Relaxed crystal structures

Be4TeO7 (F-43m), relaxed in r2SCAN:
{"group": "F-43m", "cell": {"a": 7.581}, "sites": [["Te", "4a", 0, 0, 0], ["Be", "16e", 0.627, 0.627, 0.627], ["O", "24f", 0.2533, 0, 0], ["O", "4d", 0.75, 0.75, 0.75]]}

Be4WO7 (F-43m), relaxed in r2SCAN:
{"group": "F-43m", "cell": {"a": 7.59}, "sites": [["W", "4a", 0, 0, 0], ["Be", "16e", 0.6256, 0.6256, 0.6256], ["O", "24f", 0.2527, 0, 0], ["O", "4d", 0.75, 0.75, 0.75]]}

CaB4O7 (Pmn21), relaxed in r2SCAN:
{"group": "Pmn2_1", "cell": {"a": 10.583, "b": 4.367, "c": 4.192}, "sites": [["Ca", "2a", 0, 0.3045, 0.005], ["B", "4b", 0.3794, 0.1731, 0.9983], ["B", "4b", 0.2493, 0.6782, 1.0214], ["O", "2a", 0, 0.7169, 0.6083], ["O", "4b", 0.3622, 0.8523, 0.0754], ["O", "4b", 0.3664, 0.2229, 0.6579], ["O", "4b", 0.2251, 0.6371, 0.6621]]}

SrB4O7 (Pmn21), relaxed in r2SCAN:
{"group": "Pmn2_1", "cell": {"a": 10.719, "b": 4.429, "c": 4.238}, "sites": [["Sr", "2a", 0, 0.2884, 0.015], ["B", "4b", 0.3783, 0.174, 0.9856], ["B", "4b", 0.249, 0.6783, 0.0103], ["O", "2a", 0, 0.7277, 0.5914], ["O", "4b", 0.3586, 0.857, 0.057], ["O", "4b", 0.3645, 0.2264, 0.6494], ["O", "4b", 0.2223, 0.632, 0.6532]]}

Be4IrO7 (F-43m), relaxed in r2SCAN:
{"group": "F-43m", "cell": {"a": 7.57}, "sites": [["Ir", "4a", 0, 0, 0], ["Be", "16e", 0.6271, 0.6271, 0.6271], ["O", "24f", 0.2545, 0, 0], ["O", "4d", 0.75, 0.75, 0.75]]}

Zn4TeO7 (F-43m), relaxed in r2SCAN:
{"group": "F-43m", "cell": {"a": 8.557}, "sites": [["Te", "4a", 0, 0, 0], ["Zn", "16e", 0.6239, 0.6239, 0.6239], ["O", "24f", 0.2287, 0, 0], ["O", "4d", 0.75, 0.75, 0.75]]}

Be4TeO7 (P63mc), relaxed in r2SCAN:
{"group": "P6_3mc", "cell": {"a": 5.366, "c": 8.744}, "sites": [["Te", "2b", "1/3", "2/3", 0], ["Be", "2a", 0, 0, 0.0595], ["Be", "6c", 0.166, 0.834, 0.3135], ["O", "2a", 0, 0, 0.3727], ["O", "6c", 0.4978, 0.5022, 0.3738], ["O", "6c", 0.1644, 0.8356, 0.1264]]}

Be4TeO7 (P63mc), relaxed in HSEsol:
{"group": "P6_3mc", "cell": {"a": 5.327, "c": 8.68}, "sites": [["Te", "2b", "1/3", "2/3", 0], ["Be", "2a", 0, 0, 0.0598], ["Be", "6c", 0.1662, 0.8338, 0.3135], ["O", "2a", 0, 0, 0.3728], ["O", "6c", 0.4982, 0.5018, 0.3741], ["O", "6c", 0.1649, 0.8351, 0.1262]]}
